Relaxed structures: Pa-3 RuTe2(111) on R-3c Al2O3(0001)

1 cell of RuTe2(111) on 4 of Al2O3(0001), with [10-1] along [1-210]; the film is strained by +4.7% and +4.7% in the plane and −2.8% along its normal. The learned potential PET-MAD placed the film on the substrate, for up to three pairs of terminations. DFT then relaxed up to 6 Å on each side of the interface, with the rest of the substrate held and the rest of the film rigid, and the same atoms of each slab alone.

The strained slab of Pa-3 RuTe2(111) alone (24 Ru and 48 Te atoms), relaxed in r2SCAN+rVV10:
72
Lattice="9.4981 0 0 -4.7491 8.2256 0 0 0 33.6" pbc="T T F"
Te 5.851 3.449 6.65
Te 0.039 1.776 6.727
Te 1.547 7.34 6.763
Te -2.328 6.902 7.317
Ru 7.048 1.424 7.789
Ru 4.873 5.449 7.917
Ru -0.005 5.616 7.926
Ru 2.288 1.299 7.952
Te 2.409 4.105 8.151
Te 4.692 1.393 9.118
Te -1.125 3.489 9.113
Te 3.591 7.5 9.115
Te 1.182 0.694 10.121
Te 5.958 4.798 10.111
Te 0.015 6.898 10.107
Te 2.389 4.126 10.965
Ru 0.02 2.756 11.393
Ru 4.755 2.76 11.397
Ru -2.368 6.871 11.429
Ru 2.383 6.864 11.389
Te 7.134 1.388 11.806
Te 3.57 0.708 12.718
Te -1.17 4.813 12.72
Te 4.758 6.866 12.716
Te 1.203 2.062 13.668
Te 4.766 4.138 13.665
Te 1.189 6.187 13.667
Te 7.135 1.388 14.588
Ru 0.011 0.016 14.993
Ru 4.761 0.013 14.997
Ru -2.363 4.135 14.999
Ru 2.385 4.128 14.995
Te -2.364 6.872 15.409
Te 3.579 2.071 16.323
Te 0.009 4.124 16.319
Te 3.57 6.191 16.32
Te 0.017 1.396 17.268
Te 5.938 3.445 17.27
Te 1.203 7.546 17.271
Te -2.364 6.872 18.191
Ru 2.386 1.393 18.601
Ru 7.134 1.386 18.598
Ru 0.011 5.499 18.596
Ru 4.761 5.497 18.599
Te 2.385 4.13 19.011
Te 4.758 1.383 19.922
Te -1.179 3.449 19.923
Te 3.579 7.555 19.926
Te 1.189 0.703 20.872
Te 5.952 4.804 20.874
Te 0.017 6.88 20.871
Te 2.385 4.13 21.793
Ru 0.012 2.755 22.202
Ru 4.76 2.757 22.199
Ru -2.364 6.87 22.201
Ru 2.386 6.877 22.204
Te 7.136 1.388 22.615
Te 3.548 0.717 23.492
Te -1.15 4.828 23.492
Te 4.759 6.845 23.488
Te 1.151 2.026 24.49
Te 4.822 4.111 24.488
Te 1.185 6.253 24.49
Te 7.136 1.392 25.426
Ru 4.654 0.069 25.673
Ru -2.264 4.2 25.673
Ru 4.764 8.123 25.672
Ru 2.381 4.118 25.793
Te -2.368 6.875 26.221
Te 3.944 2.259 26.897
Te -0.017 3.726 26.911
Te 3.208 6.418 26.898

The interface (64 Al, 96 O, 24 Ru and 48 Te atoms), relaxed in r2SCAN+rVV10:
232
Lattice="9.4981 0 0 -4.7491 8.2256 0 0 0 53.76" pbc="T T F"
Al 0.001 2.742 7.333
Al 4.75 2.742 7.333
Al -2.374 6.855 7.333
Al 2.375 6.855 7.333
O 3.249 0.062 7.525
O 7.998 0.062 7.525
O 0.804 1.268 7.526
O 5.553 1.268 7.526
O 3.071 2.781 7.525
O 7.82 2.781 7.525
O 0.875 4.175 7.525
O 5.624 4.175 7.525
O -1.571 5.381 7.526
O 3.178 5.381 7.526
O 0.697 6.894 7.525
O 5.446 6.894 7.525
Al 2.375 1.37 8.408
Al 7.124 1.37 8.408
Al 0 5.483 8.408
Al 4.749 5.483 8.408
Al 0 0 8.671
Al 4.749 0 8.671
Al -2.374 4.112 8.671
Al 2.375 4.112 8.671
O 1.637 0.089 9.672
O 6.386 0.089 9.672
O 3.853 1.371 9.673
O 8.602 1.371 9.673
O 1.634 2.649 9.672
O 6.383 2.649 9.672
O -0.737 4.202 9.672
O 4.012 4.202 9.672
O 1.478 5.484 9.673
O 6.227 5.484 9.673
O -0.74 6.762 9.672
O 4.009 6.762 9.672
Al 0 2.741 10.547
Al 4.749 2.741 10.547
Al -2.375 6.854 10.547
Al 2.375 6.854 10.547
Al 2.374 1.371 11.004
Al 7.123 1.371 11.004
Al 0 5.484 11.004
Al 4.749 5.484 11.004
O 0.727 1.482 11.849
O 5.476 1.482 11.849
O -1.454 2.742 11.849
O 3.295 2.742 11.849
O 0.727 4.001 11.849
O 5.476 4.001 11.849
O -1.647 5.595 11.849
O 3.102 5.595 11.849
O -3.829 6.855 11.849
O 0.92 6.855 11.849
O -1.647 8.114 11.849
O 3.102 8.114 11.849
Al 0 0 12.687
Al 4.749 0 12.687
Al -2.375 4.113 12.687
Al 2.375 4.113 12.687
Al 0 2.742 13.17
Al 4.749 2.742 13.17
Al -2.375 6.855 13.17
Al 2.374 6.855 13.17
O 1.454 0 14.008
O 6.203 0 14.008
O -0.727 1.26 14.008
O 4.022 1.26 14.008
O 1.647 2.853 14.008
O 6.396 2.853 14.008
O -0.92 4.113 14.008
O 3.829 4.113 14.008
O -3.102 5.372 14.008
O 1.647 5.372 14.008
O -0.727 6.966 14.008
O 4.022 6.966 14.008
Al 2.374 1.371 14.846
Al 7.124 1.371 14.846
Al 0 5.484 14.846
Al 4.749 5.484 14.846
Al 0 0 15.329
Al 4.749 0 15.329
Al -2.375 4.113 15.329
Al 2.375 4.113 15.329
O 3.102 0.111 16.167
O 7.851 0.111 16.167
O 0.92 1.371 16.167
O 5.669 1.371 16.167
O 3.102 2.631 16.167
O 7.851 2.631 16.167
O 0.727 4.224 16.167
O 5.476 4.224 16.167
O -1.454 5.484 16.167
O 3.295 5.484 16.167
O 0.727 6.743 16.167
O 5.476 6.743 16.167
Al 0 2.742 17.005
Al 4.749 2.742 17.005
Al -2.375 6.855 17.005
Al 2.374 6.855 17.005
Al 2.374 1.371 17.487
Al 7.124 1.371 17.487
Al 0 5.484 17.487
Al 4.749 5.484 17.487
O -0.727 1.482 18.326
O 4.022 1.482 18.326
O 1.454 2.742 18.326
O 6.203 2.742 18.326
O -0.727 4.001 18.326
O 4.022 4.001 18.326
O -3.102 5.595 18.326
O 1.647 5.595 18.326
O -0.92 6.855 18.326
O 3.829 6.855 18.326
O -3.102 8.114 18.326
O 1.647 8.114 18.326
Al 0 0 19.168
Al 4.751 0 19.168
Al 2.374 4.111 19.168
Al 7.122 4.114 19.167
Al 0.001 2.742 19.637
Al 4.749 2.741 19.646
Al -2.374 6.853 19.636
Al 2.373 6.855 19.637
O 3.275 0.002 20.506
O 8.024 0.003 20.498
O 0.74 1.276 20.499
O 5.49 1.269 20.494
O 3.103 2.836 20.495
O 7.857 2.835 20.505
O 0.897 4.115 20.51
O 5.654 4.12 20.494
O -1.634 5.391 20.51
O 3.114 5.387 20.506
O 0.736 6.944 20.508
O 5.484 6.946 20.498
Al 2.383 1.374 21.491
Al 7.116 1.375 21.491
Al 0.001 5.483 21.514
Al 4.747 5.474 21.49
Al 0 0 21.757
Al 4.744 0.014 21.763
Al 2.39 4.11 21.764
Al 7.115 4.099 21.762
O 1.572 0.112 22.644
O 6.329 0.085 22.628
O 8.615 1.305 22.645
O 1.658 2.701 22.632
O 6.258 5.436 22.629
O 4.061 6.807 22.643
O 3.883 1.325 22.658
O 6.409 2.699 22.658
O -0.824 4.221 22.67
O 3.955 4.198 22.66
O 1.505 5.402 22.669
O -0.681 6.827 22.669
Al -0.029 2.747 22.932
Al 2.384 6.828 22.926
Al -2.357 6.875 22.918
Al 4.75 2.74 23.081
Te 0.98 2.179 25.447
Te -3.312 6.284 25.449
Te 2.386 7.936 25.456
Te 4.762 2.727 25.958
Ru 4.846 0.052 26.621
Ru 2.404 4.006 26.616
Ru 7.05 4.145 26.614
Ru -4.727 8.208 26.563
Te 0.015 5.474 26.838
Te -1.185 2.115 27.829
Te 3.521 6.113 27.83
Te -2.291 8.197 27.836
Te 5.957 0.68 28.805
Te 2.39 2.726 28.803
Te 5.95 4.79 28.804
Te 0.015 5.475 29.663
Ru 0.023 2.745 30.095
Ru 4.766 2.732 30.111
Ru -2.35 6.832 30.1
Ru 2.374 6.843 30.097
Te -4.733 8.216 30.509
Te 3.579 0.668 31.423
Te 7.143 2.737 31.42
Te 3.572 4.787 31.419
Te 1.213 3.416 32.368
Te -2.365 5.464 32.371
Te 1.199 7.538 32.37
Te -4.732 8.216 33.291
Ru 2.396 1.362 33.701
Ru 7.137 1.358 33.699
Ru 0.014 5.473 33.698
Ru 4.764 5.473 33.696
Te 4.765 2.732 34.111
Te -1.17 3.41 35.026
Te 2.394 5.479 35.023
Te -1.177 7.529 35.022
Te 1.199 2.055 35.972
Te -3.536 6.158 35.971
Te 2.384 8.206 35.974
Te 4.766 2.732 36.893
Ru -2.354 4.104 37.304
Ru 2.388 4.1 37.302
Ru -4.735 8.215 37.301
Ru 0.015 8.215 37.299
Te 0.016 5.474 37.714
Te -1.177 2.045 38.624
Te 3.579 6.152 38.629
Te -2.355 8.22 38.626
Te 5.962 0.674 39.574
Te 2.384 2.722 39.577
Te 5.948 4.797 39.575
Te 0.017 5.474 40.496
Ru 0.015 2.731 40.902
Ru 4.763 2.731 40.904
Ru -2.361 6.842 40.905
Ru 2.395 6.846 40.907
Te 4.757 8.208 41.357
Te 3.566 0.672 42.216
Te 7.126 2.718 42.213
Te 3.617 4.811 42.219
Te 1.235 3.396 43.128
Te -2.325 5.46 43.126
Te 1.215 7.505 43.27
Te 0.092 0.067 44.204
Ru 2.419 1.504 44.33
Ru 7.066 1.466 44.42
Ru 0.065 5.219 44.477
Ru 4.844 5.397 44.498
Te 4.721 2.707 44.917
Te 2.417 5.836 45.592
Te -1.154 3.281 45.807
Te -2.71 5.59 46.344

The strained slab of Pa-3 RuTe2(111) alone (24 Ru and 48 Te atoms), relaxed in r2SCAN+rVV10:
72
Lattice="9.4981 0 0 -4.7491 8.2256 0 0 0 34.56" pbc="T T F"
Te -3.45 6.149 6.763
Te 2.36 7.822 6.841
Te 0.85 2.257 6.878
Te 4.727 2.696 7.432
Ru -4.649 8.171 7.903
Ru 2.405 3.98 8.041
Ru 7.024 4.148 8.03
Ru 4.861 0.073 8.066
Te -0.01 5.492 8.265
Te -1.192 2.097 9.229
Te 3.526 6.107 9.227
Te -2.292 8.203 9.233
Te 5.966 0.677 10.236
Te 2.385 2.698 10.222
Te 5.94 4.798 10.226
Te 0.01 5.471 11.08
Ru 0.017 2.734 11.503
Ru 4.768 2.724 11.543
Ru -2.355 6.837 11.512
Ru 2.38 6.841 11.506
Te -4.734 8.211 11.921
Te 3.578 0.663 12.835
Te 7.141 2.732 12.832
Te 3.571 4.782 12.831
Te 1.212 3.411 13.78
Te -2.367 5.459 13.783
Te 1.198 7.533 13.781
Te -4.734 8.211 14.703
Ru 2.394 1.357 15.113
Ru 7.135 1.353 15.111
Ru 0.013 5.468 15.11
Ru 4.763 5.468 15.108
Te 4.764 2.727 15.523
Te -1.171 3.405 16.438
Te 2.392 5.474 16.435
Te -1.178 7.524 16.433
Te 1.198 2.05 17.384
Te -3.537 6.153 17.383
Te 2.382 8.201 17.386
Te 4.764 2.727 18.305
Ru -2.355 4.099 18.716
Ru 2.386 4.095 18.714
Ru -4.736 8.21 18.713
Ru 0.013 8.21 18.711
Te 0.015 5.469 19.126
Te -1.178 2.04 20.036
Te 3.578 6.147 20.04
Te -2.357 8.215 20.038
Te 5.961 0.669 20.985
Te 2.382 2.717 20.988
Te 5.947 4.791 20.987
Te 0.015 5.469 21.908
Ru 0.013 2.726 22.313
Ru 4.762 2.726 22.315
Ru -2.363 6.837 22.317
Ru 2.394 6.841 22.318
Te 4.755 8.203 22.769
Te 3.564 0.667 23.627
Te 7.125 2.712 23.624
Te 3.615 4.806 23.631
Te 1.234 3.39 24.54
Te -2.326 5.454 24.538
Te 1.214 7.5 24.681
Te 0.091 0.062 25.616
Ru 2.418 1.499 25.742
Ru 7.065 1.461 25.832
Ru 0.064 5.214 25.889
Ru 4.843 5.392 25.91
Te 4.719 2.702 26.329
Te 2.415 5.831 27.004
Te -1.155 3.276 27.218
Te -2.712 5.584 27.756
